Relaxed point defects in ScGaO3 (P63cm)

Each is one defect in a periodic cell, named by the atoms that it adds and removes. Nearby atoms may have rearranged, and its site needn't be the most stable one. Unless it was free, the lattice is the bulk crystal's, which may come from another functional.

One O vacancy (Ga18O53Sc18, charge +2), loosely relaxed in r2SCAN:
89
Lattice="8.579 4.9531 0 0 9.9061 0 0 0 11.5071" pbc="T T T"
Sc 2.878 4.952 0.049
Sc 5.708 9.905 0.026
Sc 2.871 1.663 0.177
Sc 2.872 8.241 0.173
Sc 0.004 3.291 0.473
Sc 0.006 6.613 0.474
Sc 5.722 6.606 0.507
Sc 5.721 13.203 0.507
O 1.828 9.904 1.051
O 4.615 4.95 1.24
O 7.452 9.905 1.241
O 2.043 3.319 1.253
O 7.747 6.434 1.253
O 2.045 6.588 1.252
O 4.705 8.392 1.251
O 4.705 11.418 1.251
O 7.747 13.376 1.254
Ga 1.868 9.904 2.844
O 0.009 3.305 2.908
O 0.011 6.594 2.906
O 5.728 6.623 2.877
O 5.729 13.181 2.877
Ga 1.909 3.27 3.159
Ga 4.78 4.949 3.155
Ga 1.911 6.632 3.159
Ga 7.641 6.612 3.164
Ga 4.727 8.267 3.154
Ga 7.623 9.903 3.159
Ga 4.726 11.54 3.155
Ga 7.642 13.193 3.164
O 2.774 11.421 3.349
O 2.859 4.95 3.418
O 2.775 8.388 3.356
O 5.702 9.904 3.457
O 0.144 9.904 3.557
O 4.936 4.951 5.04
O 7.529 6.735 5.05
O 7.53 13.074 5.049
O 1.812 3.231 5.071
O 1.811 6.672 5.07
O 4.736 8.074 5.062
O 7.78 9.905 5.056
O 4.732 11.735 5.062
Sc 2.848 4.952 5.726
Sc 8.417 4.952 5.833
Sc 5.728 9.905 5.751
Sc 2.932 1.826 6.193
Sc 5.733 6.613 6.202
Sc 2.932 8.078 6.187
Sc 8.571 8.277 6.213
Sc 8.571 11.533 6.213
Sc 5.731 13.198 6.201
O 3.812 9.905 6.813
O 0.951 1.457 6.867
O 0.954 8.447 6.866
O 3.749 3.475 6.985
O 1.109 4.951 6.996
O 6.815 4.951 6.995
O 3.749 6.43 6.984
O 6.582 8.397 6.983
O 6.581 11.413 6.983
O 0.006 3.28 8.614
O 0.006 6.627 8.611
O 2.886 1.678 8.651
O 5.734 6.598 8.651
O 2.887 8.229 8.655
O 5.733 13.215 8.653
Ga 0.966 1.643 8.825
Ga 0.966 8.264 8.825
Ga 3.829 9.906 8.773
Ga 3.838 3.333 8.904
Ga 0.949 4.954 8.914
Ga 6.658 4.953 8.938
Ga 3.838 6.574 8.903
Ga 6.68 8.248 8.914
Ga 6.681 11.565 8.914
O 0.003 0.001 9.133
O 5.72 9.907 9.137
O 2.853 4.954 9.206
O 0.992 1.805 10.733
O 0.989 8.098 10.733
O 3.697 9.906 10.682
O 3.934 3.21 10.789
O 0.81 4.952 10.835
O 6.519 4.952 10.827
O 3.936 6.693 10.789
O 6.733 8.128 10.83
O 6.734 11.682 10.83
Sc 8.555 4.952 11.453

One O vacancy (Ga18O53Sc18, charge +1, atomic moments summing to 0.5 μB), loosely relaxed in r2SCAN:
89
Lattice="8.579 4.9531 0 0 9.9061 0 0 0 11.5071" pbc="T T T"
Sc 2.859 4.953 0.014
Sc 5.718 9.904 0.001
Sc 0.001 3.303 0.44
Sc 0.002 6.602 0.44
Sc 2.864 8.252 0.425
Sc 2.863 11.558 0.424
Sc 5.727 6.604 0.463
Sc 5.727 13.207 0.463
O 1.984 3.43 1.222
O 4.613 4.951 1.227
O 1.983 6.475 1.221
O 7.724 6.46 1.231
O 4.84 8.395 1.226
O 1.758 9.905 1.217
O 7.47 9.905 1.227
O 4.839 11.415 1.224
O 7.725 13.349 1.232
O 0.003 3.303 2.923
O 0.003 6.597 2.923
O 5.728 6.603 2.898
O 2.862 8.25 2.933
O 2.861 11.557 2.934
O 5.727 13.202 2.898
Ga 1.904 3.302 3.143
Ga 4.773 4.95 3.143
Ga 1.904 6.601 3.142
Ga 7.634 6.609 3.146
Ga 4.771 8.247 3.145
Ga 1.916 9.904 3.119
Ga 7.626 9.903 3.147
Ga 4.77 11.56 3.145
Ga 7.633 13.197 3.147
O 2.858 4.951 3.443
O 0.034 9.903 3.511
O 5.714 9.903 3.463
O 4.925 4.952 5.042
O 1.837 3.164 5.052
O 1.837 6.741 5.052
O 7.525 6.743 5.051
O 4.673 8.099 5.054
O 7.783 9.906 5.054
O 4.672 11.71 5.053
O 7.525 13.066 5.052
Sc 2.851 4.952 5.731
Sc 8.472 4.952 5.797
Sc 5.705 9.906 5.751
Sc 5.718 6.609 6.195
Sc 8.571 8.261 6.195
Sc 8.571 11.551 6.196
Sc 5.717 13.203 6.196
Sc 2.9 1.758 6.261
Sc 2.9 8.148 6.261
O 0.917 1.467 6.913
O 0.918 8.438 6.913
O 3.873 9.906 6.9
O 3.739 3.466 6.987
O 1.115 4.953 6.967
O 6.823 4.951 6.974
O 3.739 6.438 6.988
O 6.576 8.396 6.97
O 6.575 11.414 6.972
O 2.877 1.67 8.63
O 0.009 3.282 8.604
O 5.727 3.307 8.647
O 0.009 6.625 8.604
O 5.728 6.599 8.645
O 2.877 8.236 8.631
Ga 0.967 1.645 8.874
Ga 3.832 3.312 8.923
Ga 0.955 4.954 8.885
Ga 6.667 4.952 8.915
Ga 3.833 6.595 8.924
Ga 0.966 8.261 8.873
Ga 6.679 8.251 8.893
Ga 3.802 9.906 8.871
Ga 6.678 11.561 8.894
O 2.865 4.954 9.206
O 0.003 9.907 9.165
O 5.705 9.906 9.168
O 1.037 1.787 10.775
O 3.905 3.167 10.806
O 0.782 4.951 10.778
O 6.523 4.952 10.803
O 3.906 6.737 10.806
O 1.037 8.117 10.774
O 6.757 8.118 10.788
O 3.648 9.905 10.775
O 6.758 11.69 10.789
Sc 0.01 9.905 11.502

One Sc vacancy (Ga18O54Sc17, charge -3), relaxed in r2SCAN:
89
Lattice="8.579 4.9531 0 0 9.9061 0 0 0 11.5071" pbc="T T T"
Sc 0.007 0.069 0.018
Sc 2.798 4.928 0.017
Sc 5.774 9.87 0.016
Sc 2.794 1.696 0.447
Sc 5.72 3.306 0.445
Sc 5.789 6.642 0.445
Sc 2.86 8.257 0.416
Sc 8.575 11.482 0.444
O 4.646 4.978 1.221
O 4.808 11.445 1.221
O 7.707 13.305 1.222
O 2.197 3.461 1.284
O 7.618 6.28 1.281
O 1.997 6.494 1.255
O 4.818 8.393 1.257
O 1.764 9.885 1.256
O 7.344 10.083 1.284
O 5.719 3.303 2.926
O 0.031 6.608 2.98
O 5.702 6.631 2.979
O 2.859 8.256 2.971
O 2.845 11.53 2.979
O 0 3.304 3.059
Ga 1.889 3.307 3.102
Ga 4.768 4.968 3.119
Ga 7.637 6.62 3.1
Ga 7.632 9.891 3.101
Ga 4.753 11.554 3.119
Ga 7.635 13.201 3.12
Ga 1.912 6.613 3.159
Ga 4.756 8.258 3.16
Ga 1.909 9.898 3.159
O 2.865 4.976 3.486
O 0.014 9.892 3.486
O 5.697 9.902 3.486
O 1.855 3.17 5.045
O 4.926 4.954 5.04
O 7.535 6.718 5.044
O 7.766 9.932 5.045
O 4.687 11.699 5.04
O 7.544 13.072 5.04
O 1.831 6.748 5.073
O 4.68 8.122 5.073
O 2.066 9.903 5.072
Sc 2.861 4.952 5.75
Sc 8.575 4.956 5.75
Sc 5.721 9.911 5.75
Sc 0 3.304 6.143
Sc 2.864 1.656 6.197
Sc 5.719 3.305 6.177
Sc 5.72 6.602 6.197
Sc 2.859 8.257 6.225
Sc 8.574 11.561 6.197
O 3.745 3.444 6.946
O 6.828 4.946 6.945
O 6.585 11.431 6.947
O 0.868 1.534 6.967
O 1.099 4.94 6.967
O 3.723 6.464 6.971
O 0.875 8.406 6.969
O 6.614 8.391 6.967
O 3.98 9.902 6.969
O 5.721 3.307 8.594
O 5.706 6.587 8.573
O 2.86 8.258 8.621
O 2.888 11.56 8.572
O 8.567 11.583 8.572
O 0.001 3.305 8.672
Ga 0.963 1.655 8.901
Ga 3.826 3.295 8.878
Ga 0.948 4.963 8.902
Ga 6.658 4.954 8.878
Ga 3.813 6.597 8.91
Ga 0.944 8.265 8.909
Ga 6.67 8.253 8.901
Ga 3.823 9.913 8.909
Ga 6.676 11.576 8.879
O 2.884 4.927 9.131
O 8.543 4.951 9.131
O 5.732 9.946 9.13
O 1.178 1.597 10.724
O 0.887 5.171 10.726
O 6.515 8.093 10.724
O 3.913 3.159 10.755
O 6.499 4.943 10.755
O 3.853 6.726 10.785
O 1.035 8.161 10.783
O 3.688 9.883 10.783
O 6.748 11.718 10.755

One Sc vacancy (Ga18O54Sc17, charge -2, atomic moments summing to 0.9 μB), relaxed in r2SCAN:
89
Lattice="8.579 4.9531 0 0 9.9061 0 0 0 11.5071" pbc="T T T"
Sc 0.01 0.049 0.008
Sc 2.815 4.941 0.007
Sc 5.752 9.877 0.003
Sc 2.81 1.678 0.446
Sc 5.719 3.305 0.445
Sc 0.005 6.554 0.44
Sc 5.767 6.635 0.446
Sc 2.86 8.257 0.423
O 4.63 4.97 1.223
O 4.822 11.438 1.224
O 7.706 13.32 1.223
O 2.173 3.463 1.272
O 7.634 6.302 1.267
O 1.999 6.493 1.251
O 4.817 8.395 1.253
O 1.764 9.883 1.252
O 7.355 10.058 1.269
O 5.718 3.304 2.923
O 0 3.304 3.01
O 0.021 6.603 2.951
O 5.708 6.623 2.954
O 2.859 8.255 2.965
O 2.848 11.539 2.955
Ga 1.892 3.305 3.115
Ga 4.769 4.963 3.127
Ga 7.635 6.617 3.111
Ga 7.631 9.894 3.114
Ga 4.756 11.558 3.127
Ga 7.631 13.202 3.127
Ga 1.911 6.61 3.156
Ga 4.759 8.257 3.157
Ga 1.909 9.9 3.157
O 2.863 4.968 3.474
O 0.009 9.896 3.474
O 5.705 9.905 3.474
O 1.843 3.167 5.041
O 4.924 4.958 5.04
O 7.538 6.73 5.038
O 7.776 9.922 5.04
O 4.685 11.697 5.041
O 7.547 13.071 5.04
O 1.827 6.744 5.065
O 4.685 8.12 5.066
O 2.064 9.907 5.066
Sc 2.859 4.952 5.751
Sc 8.575 4.957 5.751
Sc 5.723 9.91 5.75
Sc 2.862 1.655 6.2
Sc 0 3.304 6.151
Sc 5.719 3.305 6.18
Sc 5.719 6.604 6.199
Sc 2.859 8.257 6.22
Sc 8.577 11.561 6.2
O 6.828 4.951 6.95
O 0.864 1.537 6.971
O 3.741 3.444 6.95
O 1.098 4.936 6.971
O 3.724 6.464 6.971
O 0.874 8.405 6.969
O 6.618 8.393 6.971
O 3.98 9.903 6.969
O 6.589 11.428 6.951
O 5.721 3.308 8.603
O 5.708 6.595 8.589
O 2.86 8.259 8.627
O 2.882 11.56 8.587
O 8.571 11.578 8.589
O 0.001 3.306 8.707
Ga 0.961 1.656 8.897
Ga 3.824 3.296 8.881
Ga 0.949 4.961 8.898
Ga 6.66 4.957 8.88
Ga 3.811 6.602 8.906
Ga 0.948 8.265 8.903
Ga 6.672 8.256 8.897
Ga 3.82 9.912 8.904
Ga 6.677 11.575 8.881
O 2.878 4.933 9.147
O 8.549 4.955 9.148
O 5.731 9.939 9.146
O 1.179 1.603 10.736
O 0.882 5.164 10.741
O 6.523 8.093 10.738
O 3.91 3.16 10.762
O 6.498 4.944 10.762
O 3.864 6.728 10.787
O 1.033 8.152 10.784
O 3.681 9.889 10.785
O 6.748 11.716 10.763

One Ga vacancy (Ga17O54Sc18, charge -3), loosely relaxed in r2SCAN:
89
Lattice="8.579 4.9531 0 0 9.9061 0 0 0 11.5071" pbc="T T T"
Sc 0.051 9.908 0.031
Sc 0.001 3.3 0.447
Sc 5.716 3.3 0.442
Sc 0.001 6.61 0.446
Sc 5.716 6.61 0.443
Sc 2.839 8.293 0.579
Sc 2.839 11.521 0.579
O 1.746 9.906 1.053
O 1.94 3.49 1.186
O 4.601 4.954 1.215
O 1.939 6.419 1.185
O 7.693 6.479 1.199
O 4.914 8.406 1.194
O 7.478 9.908 1.214
O 4.914 11.409 1.193
O 7.694 13.335 1.2
O 2.944 1.794 2.797
O 2.946 8.108 2.795
O -0.001 3.301 2.9
O 5.722 3.305 2.898
O -0.001 6.607 2.9
O 5.722 6.602 2.897
Ga 1.922 3.272 3.137
Ga 4.769 4.953 3.139
Ga 1.922 6.635 3.137
Ga 7.64 6.58 3.143
Ga 4.735 8.252 3.135
Ga 7.631 9.907 3.138
Ga 4.734 11.562 3.134
Ga 7.64 13.235 3.144
O 2.86 4.953 3.448
O 5.722 9.907 3.444
O 8.397 4.955 3.521
O 4.931 4.955 5.046
O 7.784 9.908 5.042
O 1.82 3.178 5.055
O 1.821 6.73 5.054
O 7.529 6.81 5.064
O 4.699 8.12 5.054
O 4.699 11.694 5.054
O 7.53 13.006 5.065
O 2.065 9.907 5.229
Sc 0.058 9.907 5.653
Sc 5.715 9.907 5.742
Sc 2.864 4.954 5.753
Sc -0.001 3.298 6.196
Sc 0 6.612 6.195
Sc 5.727 6.611 6.201
Sc 2.836 8.305 6.155
Sc 2.836 11.509 6.154
Sc 5.728 13.203 6.201
O 0.845 1.543 6.991
O 3.74 3.449 6.987
O 1.12 4.955 6.977
O 6.834 4.954 6.97
O 3.74 6.457 6.989
O 0.846 8.366 6.991
O 6.59 8.406 6.984
O 4.024 9.907 7.007
O 6.59 11.408 6.984
O 5.724 6.612 8.643
O 2.854 8.268 8.65
O 8.572 8.272 8.638
O 2.853 11.548 8.65
O 8.572 11.546 8.638
O 5.723 13.205 8.643
Ga 0.949 1.665 8.898
Ga 3.81 3.291 8.899
Ga 0.948 4.956 8.887
Ga 6.679 4.955 8.889
Ga 3.81 6.619 8.9
Ga 0.95 8.246 8.897
Ga 6.676 8.258 8.891
Ga 3.816 9.908 8.913
Ga 6.677 11.559 8.891
O 2.853 4.955 9.198
O 0.009 9.909 9.203
O 5.738 9.908 9.199
O 1.02 1.836 10.775
O 3.892 3.161 10.791
O 0.766 4.954 10.765
O 6.486 4.954 10.772
O 3.894 6.746 10.792
O 1.021 8.073 10.775
O 6.759 8.108 10.773
O 3.695 9.907 10.796
O 6.759 11.705 10.774
Sc 2.843 4.954 11.5
Sc 5.719 9.907 11.497

One Ga vacancy (Ga17O54Sc18, charge -2, atomic moments summing to 0.8 μB), relaxed in r2SCAN:
89
Lattice="8.579 4.9531 0 0 9.9061 0 0 0 11.5071" pbc="T T T"
Sc 0.002 3.301 0.446
Sc 0.002 6.608 0.446
Sc 5.727 6.611 0.457
Sc 5.727 13.205 0.456
Sc 2.904 1.702 0.56
Sc 2.904 8.206 0.557
O 1.767 9.907 1.098
O 1.942 3.498 1.177
O 4.603 4.953 1.211
O 1.942 6.411 1.176
O 7.703 6.466 1.196
O 4.927 8.408 1.191
O 7.477 9.907 1.209
O 4.927 11.407 1.191
O 7.703 13.349 1.196
O 2.943 1.793 2.748
O 2.944 8.112 2.745
O 5.721 6.608 2.885
O 8.577 8.25 2.883
O 8.577 11.563 2.883
O 5.722 13.205 2.887
Ga 1.915 3.272 3.138
Ga 4.768 4.953 3.137
Ga 1.915 6.634 3.138
Ga 7.636 6.582 3.147
Ga 4.737 8.257 3.141
Ga 7.632 9.907 3.14
Ga 4.737 11.557 3.141
Ga 7.637 13.232 3.148
O 2.853 4.953 3.438
O 5.721 9.906 3.438
O 8.407 4.954 3.504
O 1.819 3.167 5.046
O 4.929 4.954 5.037
O 1.819 6.741 5.045
O 4.689 8.121 5.048
O 7.787 9.908 5.04
O 4.689 11.692 5.048
O 7.532 6.811 5.062
O 7.533 13.005 5.063
O 2.065 9.907 5.211
Sc 2.861 4.954 5.749
Sc 0.06 9.907 5.655
Sc 5.713 9.907 5.748
Sc 0 3.296 6.199
Sc 0 6.613 6.199
Sc 5.724 6.61 6.196
Sc 2.831 8.31 6.164
Sc 2.831 11.504 6.165
Sc 5.724 13.204 6.196
O 0.846 1.539 6.998
O 3.735 3.448 6.981
O 1.117 4.955 6.982
O 6.828 4.954 6.958
O 3.734 6.459 6.982
O 0.847 8.37 6.997
O 6.59 8.409 6.992
O 4.02 9.907 7.016
O 6.589 11.405 6.993
O 5.718 6.61 8.649
O 2.854 1.647 8.665
O 5.718 3.301 8.65
O 2.854 8.263 8.665
O 8.577 8.261 8.667
O 8.576 11.557 8.665
Ga 0.953 1.657 8.905
Ga 3.809 3.294 8.891
Ga 0.947 4.956 8.887
Ga 6.665 4.956 8.864
Ga 3.809 6.617 8.891
Ga 0.953 8.255 8.904
Ga 6.672 8.258 8.897
Ga 3.798 9.908 8.927
Ga 6.672 11.559 8.897
O 2.859 4.956 9.205
O 8.566 4.956 9.201
O 5.712 9.909 9.228
O 1.044 1.773 10.806
O 3.9 3.158 10.797
O 0.767 4.954 10.767
O 6.495 4.954 10.772
O 3.902 6.748 10.798
O 1.043 8.134 10.805
O 6.767 8.1 10.779
O 3.635 9.907 10.832
O 6.767 11.714 10.779
Sc 2.843 4.954 11.49
Sc 8.521 4.954 11.483
Sc 5.73 9.908 11.499

One interstitial O atom (Ga18O55Sc18, charge -2), loosely relaxed in r2SCAN:
91
Lattice="8.579 4.9531 0 0 9.9061 0 0 0 11.5071" pbc="T T T"
Sc 0.012 9.907 0.027
Sc 5.705 9.907 0.012
Sc 8.571 8.269 0.412
Sc 8.571 11.545 0.412
Sc 2.842 1.672 0.503
Sc 5.708 6.616 0.493
Sc 2.842 8.235 0.503
Sc 5.708 13.197 0.493
O 1.93 3.533 1.146
O 1.93 6.374 1.145
O 4.592 4.953 1.223
O 7.706 6.475 1.212
O 4.85 8.419 1.233
O 1.762 9.905 1.236
O 7.519 9.907 1.17
O 4.849 11.393 1.233
O 7.706 13.338 1.213
O 2.751 1.837 2.743
O 2.754 8.066 2.746
O 0.014 3.28 2.883
O 0.014 6.624 2.886
O 5.712 6.62 2.872
O 5.712 13.19 2.872
Ga 1.88 3.364 3.121
Ga 1.88 6.54 3.121
Ga 7.615 6.594 3.149
Ga 7.779 9.905 3.142
Ga 4.795 4.952 3.154
Ga 4.711 8.375 3.174
Ga 2.049 9.905 3.195
Ga 4.71 11.438 3.174
Ga 7.614 13.217 3.15
O 2.873 4.952 3.446
O 0.002 9.905 3.422
O 6.033 9.904 3.453
O 3.828 9.906 3.774
O 1.826 3.175 5.047
O 1.828 6.731 5.048
O 4.939 4.953 5.059
O 7.544 6.747 5.054
O 4.744 7.981 5.078
O 7.922 9.906 5.084
O 4.745 11.832 5.077
O 7.543 13.066 5.055
O 1.877 9.907 5.15
Sc 5.689 9.906 5.635
Sc 2.872 4.953 5.762
Sc 8.533 4.954 5.761
Sc 0.004 3.313 6.216
Sc 0.004 6.594 6.215
Sc 5.719 6.611 6.235
Sc 2.853 8.264 6.152
Sc 2.853 11.548 6.152
Sc 5.718 13.201 6.236
O 3.969 9.907 6.93
O 0.872 1.536 7.003
O 3.711 3.442 7
O 1.147 4.953 7.006
O 6.829 4.952 7.021
O 3.712 6.464 7
O 0.872 8.371 7.003
O 6.593 8.42 6.973
O 6.594 11.392 6.973
O 5.715 6.614 8.651
O 2.864 8.27 8.655
O 8.566 8.255 8.66
O 2.864 11.546 8.655
O 8.566 11.561 8.66
O 5.714 13.201 8.651
Ga 0.954 1.653 8.902
Ga 3.811 3.286 8.909
Ga 0.953 4.955 8.883
Ga 6.66 4.954 8.927
Ga 3.811 6.623 8.91
Ga 0.955 8.257 8.902
Ga 6.663 8.266 8.888
Ga 3.802 9.908 8.896
Ga 6.663 11.549 8.888
O 2.875 4.955 9.211
O 8.573 4.955 9.214
O 5.701 9.908 9.193
O 0.764 4.953 10.736
O 1.037 1.784 10.795
O 3.903 3.143 10.802
O 6.501 4.952 10.811
O 3.903 6.763 10.803
O 1.037 8.122 10.793
O 6.727 8.108 10.785
O 3.641 9.906 10.805
O 6.727 11.705 10.785
Sc 2.847 4.953 11.474

One interstitial O atom (Ga18O55Sc18, charge -1, atomic moments summing to 0.9 μB), loosely relaxed in r2SCAN:
91
Lattice="8.579 4.9531 0 0 9.9061 0 0 0 11.5071" pbc="T T T"
Sc 0.001 0.001 0.007
Sc 5.698 9.906 0.02
Sc 8.566 8.264 0.418
Sc 8.566 11.55 0.418
Sc 2.843 1.67 0.472
Sc 5.711 6.614 0.486
Sc 2.844 8.237 0.472
Sc 5.71 13.199 0.486
O 1.939 3.508 1.164
O 4.594 4.953 1.219
O 1.939 6.4 1.163
O 7.707 6.471 1.213
O 1.756 9.905 1.204
O 7.49 9.906 1.195
O 4.83 11.399 1.249
O 7.707 13.343 1.214
O 4.83 8.413 1.25
O 2.756 1.778 2.777
O 2.757 8.127 2.78
O 5.714 6.609 2.87
O 8.575 8.249 2.89
O 8.575 11.564 2.891
O 5.714 13.201 2.87
Ga 1.874 3.35 3.121
Ga 1.874 6.556 3.12
Ga 7.617 6.601 3.143
Ga 1.985 9.906 3.125
Ga 7.697 9.906 3.135
Ga 7.617 13.212 3.144
Ga 4.785 4.952 3.153
Ga 4.688 8.292 3.19
Ga 4.688 11.52 3.189
O 2.867 4.953 3.441
O 0.013 9.907 3.423
O 5.886 9.904 3.435
O 3.849 9.907 4.033
O 1.833 3.175 5.04
O 1.834 6.731 5.04
O 7.557 6.733 5.048
O 7.558 13.08 5.048
O 4.944 4.954 5.056
O 4.757 7.935 5.077
O 1.979 9.904 5.071
O 7.851 9.908 5.054
O 4.758 11.879 5.076
Sc 5.675 9.905 5.672
Sc 2.875 4.953 5.753
Sc 8.565 4.954 5.758
Sc 2.881 1.674 6.185
Sc 0.001 3.31 6.201
Sc 5.739 3.316 6.239
Sc 0.001 6.597 6.201
Sc 5.739 6.591 6.238
Sc 2.88 8.231 6.185
O 3.973 9.907 6.941
O 0.895 1.523 6.976
O 3.72 3.452 7.001
O 1.128 4.953 6.985
O 6.874 4.952 7.006
O 3.72 6.453 7.003
O 0.896 8.384 6.976
O 6.593 8.416 6.97
O 6.593 11.397 6.97
O 5.724 3.305 8.649
O 5.725 6.603 8.649
O 8.573 8.247 8.644
O 2.873 8.261 8.647
O 2.873 11.553 8.646
O 8.573 11.567 8.644
Ga 0.963 1.652 8.889
Ga 3.819 3.298 8.91
Ga 0.95 4.954 8.879
Ga 6.676 4.954 8.92
Ga 3.82 6.609 8.912
Ga 0.963 8.256 8.889
Ga 6.669 8.261 8.889
Ga 3.812 9.907 8.892
Ga 6.669 11.553 8.889
O 2.864 4.954 9.217
O 0.008 9.908 9.206
O 5.711 9.908 9.197
O 0.756 4.953 10.747
O 1.034 1.792 10.785
O 3.902 3.148 10.801
O 6.505 4.953 10.806
O 3.903 6.758 10.802
O 1.033 8.115 10.785
O 6.726 8.112 10.791
O 3.644 9.906 10.795
O 6.726 11.7 10.791
Sc 2.845 4.953 11.491

One interstitial Sc atom (Ga18O54Sc19, charge +3), loosely relaxed in r2SCAN:
91
Lattice="8.579 4.9531 0 0 9.9061 0 0 0 11.5071" pbc="T T T"
Sc 2.885 4.953 0.023
Sc 8.53 4.954 0.012
Sc 0.002 3.295 0.478
Sc 5.749 3.34 0.463
Sc 0.004 6.611 0.477
Sc 5.748 6.565 0.463
O 2.051 3.324 1.149
O 2.051 6.584 1.149
O 4.63 4.953 1.242
O 7.709 6.459 1.241
O 4.834 8.33 1.212
O 1.825 9.906 1.196
O 7.453 9.907 1.207
O 4.837 11.481 1.216
O 7.711 13.354 1.24
Sc 3.772 9.907 1.655
O 0.025 3.318 2.845
O 0.026 6.586 2.844
O 5.753 3.342 2.912
O 5.752 6.562 2.911
Ga 1.942 3.269 3.066
Ga 1.942 6.637 3.066
O 2.934 8.361 3.056
Ga 7.613 9.906 3.125
O 2.934 11.45 3.055
Ga 4.761 4.952 3.167
Ga 7.642 6.635 3.161
Ga 1.743 9.906 3.217
Ga 7.642 13.175 3.161
Ga 4.844 8.113 3.281
O 5.607 9.904 3.315
Ga 4.845 11.696 3.28
O 2.852 4.952 3.362
O 8.503 4.952 3.446
O 1.822 3.177 4.966
O 1.822 6.73 4.966
O 7.716 9.907 5.002
O 4.896 4.954 5.069
O 7.557 6.753 5.056
O 4.757 8.114 5.112
O 1.978 9.908 5.057
O 4.758 11.698 5.111
O 7.557 13.06 5.056
Sc 2.829 4.953 5.726
Sc 8.548 4.954 5.795
Sc 5.736 9.906 5.83
Sc 2.838 1.66 6.021
Sc 2.838 8.247 6.02
Sc 0.007 3.314 6.181
Sc 5.729 3.31 6.244
Sc 0.007 6.593 6.182
Sc 5.731 6.596 6.244
O 1.103 4.954 6.928
O 0.957 1.542 6.963
O 3.673 3.369 6.962
O 6.848 4.953 6.979
O 3.674 6.537 6.962
O 0.959 8.367 6.963
O 6.608 8.398 6.978
O 3.858 9.907 6.99
O 6.607 11.414 6.979
O 0.002 3.319 8.617
O 5.723 3.318 8.605
O 0.002 6.594 8.616
O 5.725 6.592 8.606
Ga 0.906 1.655 8.829
Ga 3.819 3.345 8.824
Ga 3.821 6.563 8.824
Ga 0.908 8.257 8.829
Ga 0.939 4.957 8.885
Ga 6.671 4.954 8.906
Ga 6.69 8.232 8.872
Ga 3.826 9.907 8.855
Ga 6.689 11.584 8.872
O 8.574 4.956 9.149
O 2.86 8.26 9.051
O 2.858 11.554 9.051
O 2.828 4.955 9.154
O 5.714 9.908 9.159
O 0.869 1.806 10.745
O 3.999 3.308 10.734
O 4.001 6.598 10.734
O 0.87 8.104 10.745
O 0.808 4.954 10.817
O 6.537 4.952 10.804
O 6.772 8.104 10.772
O 6.77 11.709 10.772
O 3.776 9.907 10.943
Sc 2.78 1.835 11.337
Sc 2.782 8.071 11.337
Sc 5.926 9.906 11.339

One interstitial Sc atom (Ga18O54Sc19, charge +2, atomic moments summing to 0.7 μB), loosely relaxed in r2SCAN:
91
Lattice="8.579 4.9531 0 0 9.9061 0 0 0 11.5071" pbc="T T T"
Sc 2.884 4.953 0.019
Sc 8.537 4.954 0.011
Sc 0.004 3.296 0.479
Sc 5.748 3.339 0.469
Sc 0.005 6.609 0.475
Sc 5.747 6.568 0.468
O 2.05 3.325 1.132
O 2.049 6.58 1.129
O 4.624 4.954 1.236
O 7.715 6.46 1.236
O 4.829 8.336 1.195
O 1.835 9.908 1.157
O 7.455 9.906 1.194
O 4.837 11.477 1.205
O 7.717 13.353 1.233
Sc 3.771 9.91 1.675
O 0.028 3.325 2.844
O 0.027 6.58 2.845
O 5.764 3.357 2.91
O 5.761 6.558 2.908
Ga 1.948 3.267 3.064
Ga 1.944 6.638 3.064
O 2.927 8.348 3.064
Ga 7.606 9.907 3.128
O 2.933 11.461 3.063
Ga 4.758 4.956 3.168
Ga 7.647 6.641 3.163
Ga 1.742 9.904 3.217
Ga 7.65 13.172 3.162
Ga 4.841 8.108 3.286
O 5.614 9.906 3.325
Ga 4.849 11.709 3.286
O 2.85 4.952 3.366
O 8.494 4.954 3.452
O 1.816 3.18 4.981
O 1.814 6.722 4.985
O 7.722 9.906 5.018
O 4.897 4.954 5.078
O 7.555 6.755 5.065
O 4.758 8.112 5.124
O 1.975 9.906 5.067
O 4.76 11.7 5.123
O 7.557 13.056 5.066
Sc 2.827 4.952 5.724
Sc 8.547 4.953 5.793
Sc 5.736 9.906 5.826
Sc 2.836 1.66 6.016
Sc 2.835 8.244 6.016
Sc 0.006 3.315 6.185
Sc 5.73 3.31 6.248
Sc 0.007 6.591 6.186
Sc 5.73 6.597 6.248
O 1.106 4.953 6.936
O 0.955 1.539 6.963
O 3.673 3.372 6.962
O 6.851 4.954 6.981
O 3.674 6.534 6.963
O 0.956 8.37 6.964
O 6.605 8.4 6.98
O 3.858 9.908 6.991
O 6.603 11.413 6.981
O 5.723 3.319 8.602
O 0 6.593 8.614
O 5.726 6.59 8.603
O 8.578 8.271 8.614
Ga 0.907 1.655 8.828
Ga 3.818 3.344 8.825
Ga 3.819 6.562 8.825
Ga 0.909 8.256 8.829
Ga 0.938 4.955 8.887
Ga 6.67 4.954 8.909
Ga 6.688 8.232 8.875
Ga 3.826 9.906 8.857
Ga 6.688 11.583 8.875
O 2.853 1.656 9.045
O 2.855 8.25 9.044
O 8.573 4.955 9.149
O 2.828 4.953 9.157
O 5.725 9.907 9.157
O 0.865 1.81 10.74
O 4.007 3.304 10.733
O 4.007 6.601 10.733
O 0.869 8.101 10.742
O 0.803 4.954 10.811
O 6.537 4.953 10.807
O 6.77 8.098 10.774
O 6.769 11.714 10.774
O 3.777 9.909 10.913
Sc 2.78 1.827 11.331
Sc 2.784 8.079 11.335
Sc 5.919 9.905 11.34
